Relaxed structures: Fd-3m Ge(100) on Pnma BiCuS2(001)

3 cells of Ge(100) on 2 of BiCuS2(001), with [011] along [010]; the film is strained by +3.0% and −2.7% in the plane and −0.1% along its normal. The learned potential PET-MAD placed the film on the substrate, for up to three pairs of terminations. DFT then relaxed up to 6 Å on each side of the interface, with the rest of the substrate held and the rest of the film rigid, and the same atoms of each slab alone.

The interface (Bi16Cu16Ge48H6S32), relaxed in r2SCAN+rVV10:
118
Lattice="3.8918 0 0 0 12.3573 0 0 0 64.8" pbc="T T F"
S 2.918 5.334 6.843
S 2.918 11.513 6.843
Cu 2.921 1.258 7.538
Cu 2.921 7.437 7.538
S 0.976 2.244 8.018
S 0.976 8.422 8.018
Bi 0.972 4.765 8.541
Bi 0.972 10.944 8.541
Bi 2.916 1.469 10.519
Bi 2.916 7.648 10.519
S 2.918 3.982 10.996
S 2.918 10.161 10.996
Cu 0.973 4.657 12.056
Cu 0.973 10.836 12.056
S 0.973 0.754 12.171
S 0.973 6.933 12.171
S 0.973 3.844 14.188
S 0.973 10.022 14.188
Cu 0.973 1.568 14.303
Cu 0.973 7.747 14.303
S 2.919 0.854 15.354
S 2.919 7.033 15.354
Bi 2.919 4.52 15.886
Bi 2.919 10.699 15.886
Bi 0.973 1.659 17.666
Bi 0.973 7.837 17.666
S 0.973 5.324 18.198
S 0.973 11.503 18.198
Cu 2.919 4.611 19.249
Cu 2.919 10.789 19.249
S 2.919 2.335 19.363
S 2.919 8.514 19.363
S 2.919 5.424 21.38
S 2.919 11.603 21.38
Cu 2.919 1.521 21.495
Cu 2.919 7.7 21.495
S 0.973 2.235 22.546
S 0.973 8.414 22.546
Bi 0.973 4.748 23.078
Bi 0.973 10.927 23.078
Bi 2.919 1.431 24.858
Bi 2.919 7.609 24.858
S 2.919 3.944 25.39
S 2.919 10.122 25.39
Cu 0.973 4.657 26.441
Cu 0.973 10.836 26.441
S 0.973 0.754 26.555
S 0.973 6.933 26.555
S 0.973 3.844 28.572
S 0.973 10.022 28.572
Cu 0.973 1.568 28.687
Cu 0.973 7.747 28.687
S 2.909 7.012 29.606
S 2.888 0.798 29.667
Bi 2.864 4.537 30.32
Bi 2.966 10.668 30.281
Bi 0.786 1.666 31.864
Bi 2.067 7.867 32.123
S 1.321 5.464 32.54
S 0.74 11.562 32.768
S 2.749 2.212 33.553
Cu 2.349 4.341 34.26
Cu 2.571 12.121 34.251
S 2.405 8.633 34.799
Ge 0.4 4.28 35.692
Ge 0.59 0.075 35.78
Ge 0.476 8.358 36.165
Ge 0.505 2.224 37.125
Ge 0.473 6.151 37.288
Ge 0.491 10.524 37.331
Ge 2.446 2.172 38.614
Ge 2.423 6.309 38.741
Ge 2.437 10.44 38.776
Ge 2.433 0.17 40.089
Ge 2.435 4.213 40.072
Ge 2.435 8.363 40.109
Ge 0.489 0.129 41.549
Ge 0.489 4.248 41.549
Ge 0.489 8.367 41.549
Ge 0.489 2.188 42.918
Ge 0.489 6.308 42.918
Ge 0.489 10.427 42.918
Ge 2.435 2.189 44.376
Ge 2.435 6.308 44.376
Ge 2.435 10.427 44.376
Ge 2.435 0.129 45.745
Ge 2.435 4.248 45.745
Ge 2.435 8.367 45.745
Ge 0.489 0.129 47.202
Ge 0.489 4.248 47.202
Ge 0.489 8.367 47.202
Ge 0.489 2.188 48.571
Ge 0.489 6.308 48.571
Ge 0.489 10.427 48.571
Ge 2.435 2.189 50.029
Ge 2.435 6.308 50.029
Ge 2.435 10.427 50.029
Ge 2.435 0.129 51.398
Ge 2.435 4.248 51.398
Ge 2.435 8.367 51.398
Ge 0.489 0.133 52.857
Ge 0.489 4.252 52.857
Ge 0.489 8.371 52.857
Ge 0.492 2.193 54.232
Ge 0.492 6.312 54.232
Ge 0.492 10.431 54.232
Ge 2.438 2.197 55.686
Ge 2.438 6.316 55.686
Ge 2.438 10.435 55.686
Ge 2.441 0.137 57.021
Ge 2.441 4.256 57.021
Ge 2.441 8.376 57.021
H 1.264 0.132 57.978
H 3.613 0.145 57.982
H 1.264 4.251 57.978
H 3.613 4.264 57.982
H 1.264 8.37 57.978
H 3.613 8.383 57.982

The strained slab of Fd-3m Ge(100) alone (Ge48H6), relaxed in r2SCAN+rVV10:
54
Lattice="3.8918 0 0 0 12.3573 0 0 0 35.84" pbc="T T F"
Ge 3.77 0.132 6.985
Ge 3.765 4.251 6.991
Ge 3.768 8.37 6.988
Ge 0.542 2.191 8.236
Ge 0.542 6.311 8.236
Ge 0.541 10.431 8.236
Ge 2.476 2.189 9.731
Ge 2.476 6.308 9.731
Ge 2.476 10.427 9.731
Ge 2.445 0.129 11.119
Ge 2.445 4.248 11.12
Ge 2.445 8.368 11.12
Ge 0.497 0.129 12.586
Ge 0.497 4.248 12.586
Ge 0.497 8.367 12.586
Ge 0.497 2.188 13.955
Ge 0.497 6.307 13.955
Ge 0.497 10.426 13.955
Ge 2.443 2.188 15.413
Ge 2.443 6.308 15.413
Ge 2.443 10.427 15.413
Ge 2.443 0.129 16.781
Ge 2.443 4.248 16.781
Ge 2.443 8.367 16.781
Ge 0.497 0.129 18.239
Ge 0.497 4.248 18.239
Ge 0.497 8.367 18.239
Ge 0.497 2.188 19.608
Ge 0.497 6.307 19.608
Ge 0.497 10.426 19.608
Ge 2.443 2.188 21.066
Ge 2.443 6.308 21.066
Ge 2.443 10.427 21.066
Ge 2.443 0.129 22.434
Ge 2.443 4.248 22.434
Ge 2.443 8.367 22.434
Ge 0.498 0.133 23.893
Ge 0.498 4.252 23.893
Ge 0.498 8.371 23.893
Ge 0.5 2.193 25.269
Ge 0.5 6.312 25.269
Ge 0.5 10.431 25.269
Ge 2.446 2.196 26.722
Ge 2.446 6.316 26.722
Ge 2.446 10.435 26.722
Ge 2.449 0.137 28.058
Ge 2.449 4.256 28.058
Ge 2.449 8.375 28.058
H 1.272 0.132 29.014
H 3.622 0.145 29.019
H 1.272 4.251 29.014
H 3.622 4.264 29.019
H 1.272 8.37 29.014
H 3.622 8.383 29.019
